Relaxed structures from a DFT study of H2 adsorbed on fluorinated monoclinic HfO2(-111), with 18.3 F per nm²

They can include metastable forms and reference structures, such as a clean host or a free molecule. Learned potentials proposed many of the starting structures, and made any amorphous part.

A slab (F48H2Hf36O48), relaxed in r2SCAN+rVV10 with the first 48 atoms held:
134
Lattice="11.8704 0 0 -4.9449 11.0328 0 0 0 28" pbc="T T F"
F 9.338 1.95 5.002
F 3.736 5.632 5
F -1.868 9.308 5
F 6.496 1.331 5.55
F 0.893 5.012 5.549
F 7.156 8.689 5.55
F 2.478 2.905 5.79
F 8.741 6.584 5.793
F 3.136 10.257 5.793
F -0.059 2.375 5.91
F 6.208 6.051 5.912
F 0.603 9.726 5.913
F 7.902 3.656 6.112
F 2.297 7.333 6.113
F -3.308 11.009 6.113
F 10.588 0.273 6.436
F 4.982 3.952 6.436
F -0.624 7.63 6.437
O 4.238 0.622 6.831
Hf 9.644 2.478 6.787
O -1.368 4.301 6.831
Hf 4.039 6.155 6.787
O 4.898 7.978 6.832
Hf -1.566 9.832 6.787
Hf 6.326 0.195 7.047
Hf 0.721 3.875 7.045
Hf 6.986 7.552 7.046
Hf 3.796 2.488 7.232
Hf -1.809 6.166 7.234
Hf 4.457 9.844 7.234
F 8.348 0.873 7.5
F 2.743 4.551 7.499
F -2.862 8.229 7.502
Hf 0.484 0.349 7.714
Hf 6.749 4.027 7.713
Hf 1.143 7.705 7.713
F 1.806 2.053 7.871
O 5.873 2.157 7.941
F 8.072 5.729 7.873
O 0.267 5.835 7.941
F 2.467 9.407 7.875
O 6.533 9.512 7.942
O -0.677 2.062 8.205
O 5.588 5.74 8.205
O -0.017 9.419 8.206
O 8.494 3.226 8.455
O 2.889 6.904 8.455
O -2.716 10.583 8.455
O 3.811 2.912 9.173
O -1.794 6.591 9.171
O 4.472 10.27 9.171
O 6.601 0.203 9.48
O 0.998 3.88 9.481
O 7.26 7.556 9.478
O 0.211 0.252 9.816
O 6.476 3.928 9.816
O 0.872 7.605 9.815
Hf 5.504 1.972 10.091
Hf -0.102 5.65 10.089
Hf 6.164 9.327 10.088
O 4.211 0.42 10.272
Hf -0.292 2.311 10.298
O -1.394 4.097 10.267
Hf 5.973 5.988 10.297
O 4.87 7.774 10.267
Hf 0.368 9.666 10.297
O 9.632 1.684 10.537
Hf 8.53 3.47 10.514
O 4.026 5.361 10.536
Hf 2.925 7.148 10.511
O -1.579 9.039 10.533
Hf -2.681 10.825 10.513
Hf 8.344 0.131 10.716
Hf 2.739 3.806 10.719
Hf -2.868 7.487 10.715
O 1.762 1.85 10.988
O 8.025 5.529 10.987
O 2.421 9.206 10.987
O 7.246 1.903 11.332
O 1.639 5.579 11.337
O -3.968 9.258 11.33
O 4.432 2.864 11.646
O -1.175 6.543 11.636
O 5.092 10.217 11.638
O -0.259 2.555 12.352
O 6.003 6.234 12.352
O 0.395 9.901 12.352
O 2.647 0.042 12.606
O 8.917 3.728 12.606
O 3.31 7.402 12.605
F 0.169 0.051 12.939
O 2.369 3.617 12.861
F 6.436 3.734 12.93
O -3.24 7.301 12.856
F 0.83 7.405 12.937
O 3.027 10.973 12.855
Hf 1.491 1.755 13.086
Hf 7.756 5.437 13.085
Hf 2.15 9.112 13.086
F 5.501 1.207 13.307
F -0.115 4.899 13.311
F 6.156 8.571 13.316
Hf 4.451 3.282 13.584
Hf -1.164 6.963 13.575
Hf 5.104 10.637 13.574
Hf 1.915 5.58 13.745
Hf 7.524 1.897 13.763
Hf -3.691 9.257 13.764
O 9.616 1.475 13.958
Hf -1.408 3.302 14.036
O 4.003 5.151 13.961
Hf 4.854 6.977 14.034
O -1.603 8.832 13.971
Hf -0.75 10.655 14.034
F 3.259 1.816 14.367
F -2.358 5.508 14.379
F 3.911 9.178 14.377
F 0.34 2.122 14.692
F 6.6 5.794 14.691
F 0.998 9.479 14.691
F 8.332 3.38 14.91
F 2.709 7.06 14.904
F -2.896 10.744 14.91
F 5.825 2.839 14.992
F 0.16 6.554 15.014
F 6.434 10.219 15.014
F 7.38 0.738 15.25
F 1.716 4.444 15.242
F 8.015 8.107 15.254
F 4.518 0.158 15.815
F -1.089 3.83 15.818
F 5.169 7.499 15.819
H 3.5 3.703 16.614
H 4.154 3.36 16.721

A slab (F48H2Hf36O48), relaxed in r2SCAN+rVV10 with the first 48 atoms held:
134
Lattice="11.8704 0 0 -4.9449 11.0328 0 0 0 28" pbc="T T F"
F 9.338 1.95 5.002
F 3.736 5.632 5
F -1.868 9.308 5
F 6.496 1.331 5.55
F 0.893 5.012 5.549
F 7.156 8.689 5.55
F 2.478 2.905 5.79
F 8.741 6.584 5.793
F 3.136 10.257 5.793
F -0.059 2.375 5.91
F 6.208 6.051 5.912
F 0.603 9.726 5.913
F 7.902 3.656 6.112
F 2.297 7.333 6.113
F -3.308 11.009 6.113
F 10.588 0.273 6.436
F 4.982 3.952 6.436
F -0.624 7.63 6.437
O 4.238 0.622 6.831
Hf 9.644 2.478 6.787
O -1.368 4.301 6.831
Hf 4.039 6.155 6.787
O 4.898 7.978 6.832
Hf -1.566 9.832 6.787
Hf 6.326 0.195 7.047
Hf 0.721 3.875 7.045
Hf 6.986 7.552 7.046
Hf 3.796 2.488 7.232
Hf -1.809 6.166 7.234
Hf 4.457 9.844 7.234
F 8.348 0.873 7.5
F 2.743 4.551 7.499
F -2.862 8.229 7.502
Hf 0.484 0.349 7.714
Hf 6.749 4.027 7.713
Hf 1.143 7.705 7.713
F 1.806 2.053 7.871
O 5.873 2.157 7.941
F 8.072 5.729 7.873
O 0.267 5.835 7.941
F 2.467 9.407 7.875
O 6.533 9.512 7.942
O -0.677 2.062 8.205
O 5.588 5.74 8.205
O -0.017 9.419 8.206
O 8.494 3.226 8.455
O 2.889 6.904 8.455
O -2.716 10.583 8.455
O 3.811 2.913 9.17
O -1.794 6.592 9.171
O 4.472 10.268 9.174
O 6.603 0.203 9.482
O 0.995 3.879 9.477
O 7.261 7.558 9.48
O 0.211 0.251 9.816
O 6.477 3.928 9.816
O 0.871 7.607 9.815
Hf 5.503 1.972 10.089
Hf -0.101 5.649 10.088
Hf 6.164 9.327 10.092
O 4.211 0.419 10.268
Hf -0.293 2.311 10.297
O -1.395 4.097 10.267
Hf 5.973 5.988 10.297
O 4.871 7.775 10.272
Hf 0.369 9.666 10.298
O 9.631 1.683 10.537
Hf 8.53 3.47 10.512
O 4.026 5.361 10.533
Hf 2.924 7.147 10.512
O -1.578 9.039 10.537
Hf -2.68 10.825 10.514
Hf 8.344 0.129 10.72
Hf 2.737 3.809 10.714
Hf -2.867 7.486 10.716
O 1.76 1.852 10.987
O 8.026 5.528 10.987
O 2.423 9.205 10.989
O 7.244 1.901 11.337
O 1.638 5.58 11.329
O -3.965 9.258 11.333
O 4.43 2.865 11.636
O -1.173 6.539 11.637
O 5.092 10.219 11.648
O -0.263 2.557 12.351
O 6 6.224 12.352
O 0.401 9.91 12.352
O 2.652 0.051 12.606
O 8.915 3.724 12.604
O 3.308 7.396 12.606
F 0.171 0.057 12.931
O 2.365 3.623 12.855
F 6.435 3.727 12.936
O -3.238 7.295 12.855
F 0.829 7.405 12.939
O 3.029 10.973 12.862
Hf 1.491 1.76 13.084
Hf 7.755 5.434 13.086
Hf 2.151 9.11 13.087
F 5.49 1.222 13.31
F -0.109 4.894 13.316
F 6.161 8.562 13.307
Hf 4.441 3.286 13.574
Hf -1.161 6.96 13.574
Hf 5.112 10.637 13.585
Hf 7.52 1.903 13.745
Hf 1.915 5.579 13.764
Hf -3.686 9.252 13.764
O 9.608 1.474 13.961
Hf -1.411 3.3 14.034
O 4.002 5.154 13.971
Hf 4.855 6.977 14.034
O -1.594 8.83 13.958
Hf -0.748 10.657 14.036
F 3.247 1.831 14.379
F -2.354 5.5 14.377
F 3.92 9.171 14.368
F 0.334 2.116 14.691
F 6.603 5.801 14.691
F 1 9.477 14.693
F 8.313 3.382 14.904
F 2.709 7.067 14.909
F -2.877 10.735 14.91
F 5.765 2.877 15.013
F 0.169 6.542 15.013
F 6.487 10.194 14.992
F 7.321 0.767 15.242
F 1.749 4.43 15.254
F 8.041 8.093 15.25
F 4.516 0.153 15.818
F -1.097 3.821 15.819
F 5.178 7.512 15.815
H 9.106 0.028 16.607
H 4.814 10.717 16.716
